Relaxed surfaces of FeAuPd6 (I41/amd)

Miller indices refer to the conventional cell with roughly a = 5.5 Å, c = 15.7 Å. A slab's termination, or an adsorbate's site, needn't be the most stable one. Unless it was free, the lattice is the bulk crystal's, which may come from another functional.

A (102) slab (10 Au, 10 Fe and 60 Pd atoms, net moment 51.8 μB), relaxed in r2SCAN:
80
Lattice="5.5764 0 0 0 19.0473 0 0 0 23.3942" pbc="T T F"
Au 0 1.493 7.086
Au 0 6.322 7.069
Pd 1.367 8.764 7.135
Pd 4.21 8.764 7.135
Pd 2.788 1.454 7.184
Pd 1.422 3.913 7.214
Pd 4.154 3.913 7.214
Pd 2.788 6.288 7.175
Pd 2.788 11.085 7.177
Pd 1.358 13.416 7.171
Pd 4.218 13.416 7.171
Pd 2.788 15.778 7.178
Pd 1.398 18.119 7.19
Pd 4.178 18.119 7.19
Fe 0 11.067 7.417
Fe 0 15.812 7.443
Fe 2.788 4.65 9.348
Pd 1.429 2.236 9.416
Pd 4.148 2.236 9.416
Pd 0 4.626 9.415
Pd 1.393 6.976 9.438
Pd 4.183 6.976 9.438
Pd 0 9.37 9.447
Au 2.788 9.395 9.421
Pd 0 14.172 9.447
Pd 1.412 16.586 9.44
Pd 4.165 16.586 9.44
Pd 0 18.927 9.426
Fe 2.788 18.944 9.372
Pd 1.362 11.788 9.474
Pd 4.215 11.788 9.474
Au 2.788 14.166 9.452
Pd 1.394 5.398 11.639
Pd 4.183 5.398 11.639
Pd 1.443 0.613 11.697
Pd 4.133 0.613 11.697
Au 0 2.983 11.676
Pd 2.788 3.005 11.66
Fe 0 7.741 11.659
Pd 2.788 7.76 11.668
Pd 1.353 10.136 11.697
Pd 4.223 10.136 11.697
Fe 0 12.531 11.735
Pd 2.788 12.512 11.727
Au 0 17.289 11.718
Pd 2.788 17.268 11.734
Pd 1.394 14.874 11.755
Pd 4.183 14.874 11.755
Pd 0 6.1 13.947
Au 2.788 6.107 13.942
Pd 1.362 8.485 13.92
Pd 4.215 8.485 13.92
Pd 0 10.902 13.947
Pd 0 1.346 13.968
Fe 2.788 1.329 14.023
Pd 1.412 3.686 13.954
Pd 4.165 3.686 13.954
Au 2.788 10.877 13.973
Pd 1.393 13.296 13.956
Pd 4.183 13.296 13.956
Pd 0 15.646 13.98
Fe 2.788 15.622 14.046
Pd 1.429 18.037 13.978
Pd 4.148 18.037 13.978
Fe 0 4.461 15.951
Fe 0 9.205 15.978
Pd 1.398 2.153 16.204
Pd 4.178 2.153 16.204
Pd 2.788 4.495 16.216
Pd 1.358 6.856 16.224
Pd 4.218 6.856 16.224
Pd 2.788 9.187 16.217
Pd 2.788 13.985 16.219
Pd 1.422 16.36 16.18
Pd 4.154 16.36 16.18
Pd 2.788 18.819 16.211
Pd 1.367 11.508 16.259
Pd 4.21 11.508 16.259
Au 0 13.95 16.325
Au 0 18.78 16.308

A (101) slab (8 Au, 8 Fe and 48 Pd atoms, net moment 41.8 μB), relaxed in r2SCAN:
64
Lattice="5.5764 0 0 0 16.4169 0 0 0 24.7696" pbc="T T F"
Pd 1.442 6.939 7.337
Pd 4.134 6.939 7.337
Au 0 4.575 7.766
Au 2.788 12.672 7.77
Pd 2.788 4.557 7.879
Pd 0 12.6 7.965
Pd 1.415 10.319 8.423
Pd 4.161 10.319 8.423
Pd 1.391 2.284 8.491
Pd 4.185 2.284 8.491
Pd 2.788 0.055 9.063
Pd 0 8.181 9.167
Fe 2.788 8.179 9.155
Fe 0 0.115 9.308
Pd 1.372 14.224 9.619
Pd 4.205 14.224 9.619
Pd 1.428 5.885 9.843
Pd 4.149 5.885 9.843
Fe 0 11.768 10.345
Pd 2.788 11.854 10.348
Fe 2.788 3.625 10.386
Pd 0 3.634 10.459
Pd 1.397 9.558 11.032
Pd 4.179 9.558 11.032
Pd 1.412 1.388 11.065
Pd 4.165 1.388 11.065
Pd 0 15.466 11.663
Au 2.788 15.464 11.672
Au 0 7.246 11.786
Pd 2.788 7.258 11.777
Pd 1.348 13.189 12.307
Pd 4.228 13.189 12.307
Pd 1.44 4.964 12.463
Pd 4.136 4.964 12.463
Pd 0 10.896 12.993
Au 2.788 10.908 12.983
Au 0 2.689 13.097
Pd 2.788 2.688 13.107
Pd 1.376 0.348 13.705
Pd 4.2 0.348 13.705
Pd 1.391 8.596 13.737
Pd 4.185 8.596 13.737
Pd 2.788 14.519 14.31
Pd 0 6.3 14.421
Fe 2.788 6.385 14.425
Fe 0 14.529 14.384
Pd 1.361 12.269 14.927
Pd 4.216 12.269 14.927
Pd 1.417 3.929 15.15
Pd 4.16 3.929 15.15
Fe 2.788 1.621 15.462
Fe 0 9.974 15.615
Pd 2.788 9.973 15.603
Pd 0 1.681 15.706
Pd 1.373 7.835 16.346
Pd 4.204 7.835 16.346
Pd 1.397 15.869 16.279
Pd 4.179 15.869 16.279
Pd 2.788 5.553 16.805
Pd 0 13.597 16.89
Au 0 5.481 17
Au 2.788 13.579 17.004
Pd 1.346 11.214 17.432
Pd 4.23 11.214 17.432

A (103) slab (12 Au, 12 Fe and 72 Pd atoms, net moment 62.4 μB), relaxed in r2SCAN:
96
Lattice="5.5764 0 0 0 22.7658 0 0 0 25.6264" pbc="T T F"
Pd 1.346 12.532 7.233
Pd 4.23 12.532 7.233
Pd 0 3.278 7.667
Pd 2.788 14.723 7.677
Fe 0 14.626 7.933
Fe 2.788 3.415 7.98
Pd 1.38 5.562 8.094
Pd 4.197 5.562 8.094
Pd 1.393 16.94 8.152
Pd 4.183 16.94 8.152
Au 2.788 7.916 8.405
Pd 0 7.887 8.483
Au 0 19.3 8.5
Pd 2.788 19.25 8.584
Pd 1.362 10.236 8.963
Pd 4.214 10.236 8.963
Pd 1.442 21.605 9.146
Pd 4.134 21.605 9.146
Pd 2.788 1.225 9.324
Au 0 1.143 9.35
Au 2.788 12.557 9.55
Pd 0 12.525 9.605
Pd 1.36 3.529 10
Pd 4.217 3.529 10
Pd 1.409 14.931 10.045
Pd 4.167 14.931 10.045
Pd 2.788 5.836 10.428
Fe 0 5.898 10.377
Fe 2.788 17.243 10.434
Pd 0 17.214 10.501
Pd 1.36 8.151 10.83
Pd 4.216 8.151 10.83
Pd 1.426 19.505 10.929
Pd 4.151 19.505 10.929
Fe 0 10.454 11.309
Pd 2.788 10.467 11.338
Pd 0 21.85 11.428
Fe 2.788 21.847 11.432
Pd 1.406 1.357 11.83
Pd 4.17 1.357 11.83
Pd 1.401 12.797 11.952
Pd 4.175 12.797 11.952
Au 2.788 3.75 12.338
Pd 0 3.711 12.37
Pd 2.788 15.134 12.432
Au 0 15.158 12.424
Pd 1.341 6.081 12.763
Pd 4.235 6.081 12.763
Pd 1.447 17.483 12.863
Pd 4.129 17.483 12.863
Pd 0 8.429 13.194
Au 2.788 8.406 13.203
Au 0 19.814 13.288
Pd 2.788 19.852 13.256
Pd 1.387 10.766 13.675
Pd 4.189 10.766 13.675
Pd 1.382 22.207 13.796
Pd 4.194 22.207 13.796
Fe 0 1.717 14.194
Pd 2.788 1.714 14.198
Pd 0 13.097 14.289
Fe 2.788 13.109 14.317
Pd 1.363 4.058 14.698
Pd 4.214 4.058 14.698
Pd 1.428 15.413 14.796
Pd 4.148 15.413 14.796
Pd 2.788 6.349 15.126
Fe 0 6.321 15.193
Pd 0 17.728 15.199
Fe 2.788 17.666 15.25
Pd 1.379 8.632 15.581
Pd 4.197 8.632 15.581
Pd 1.428 20.034 15.627
Pd 4.148 20.034 15.627
Pd 2.788 11.039 16.021
Au 0 11.007 16.077
Pd 0 22.338 16.302
Au 2.788 22.421 16.276
Pd 1.346 1.958 16.48
Pd 4.23 1.958 16.48
Pd 1.426 13.328 16.664
Pd 4.15 13.328 16.664
Pd 0 4.314 17.043
Au 2.788 4.263 17.127
Pd 2.788 15.676 17.144
Au 0 15.647 17.221
Pd 1.395 6.624 17.475
Pd 4.182 6.624 17.475
Pd 1.409 18.001 17.532
Pd 4.168 18.001 17.532
Fe 0 20.149 17.646
Fe 2.788 8.938 17.694
Pd 0 8.84 17.95
Pd 2.788 20.286 17.96
Pd 1.442 11.032 18.394
Pd 4.134 11.032 18.394

A (001) slab (4 Au, 4 Fe and 24 Pd atoms, net moment 20.4 μB), relaxed in r2SCAN with the first 16 atoms held:
32
Lattice="5.5764 0 0 0 5.5764 0 0 0 27.808" pbc="T T F"
Pd 1.394 1.439 11
Pd 4.182 1.439 11
Pd 1.394 4.137 11
Pd 4.182 4.137 11
Au 0 0 12.93
Pd 2.788 0 12.913
Pd 0 2.788 12.948
Fe 2.788 2.788 12.93
Pd 1.439 1.394 14.86
Pd 4.137 1.394 14.86
Pd 1.439 4.182 14.86
Pd 4.137 4.182 14.86
Pd 0 0 16.773
Fe 2.788 0 16.79
Au 0 2.788 16.79
Pd 2.788 2.788 16.808
Pd 1.351 1.434 7.189
Pd 4.225 1.434 7.189
Pd 1.351 4.142 7.189
Pd 4.225 4.142 7.189
Fe 0 2.788 8.996
Pd 0 0 9.084
Au 2.788 0 9.061
Pd 2.788 2.788 9.066
Pd 1.409 1.369 18.738
Pd 4.167 1.369 18.738
Pd 1.409 4.207 18.738
Pd 4.167 4.207 18.738
Fe 0 0 20.342
Pd 2.788 0 20.673
Pd 0 2.788 20.658
Au 2.788 2.788 20.758
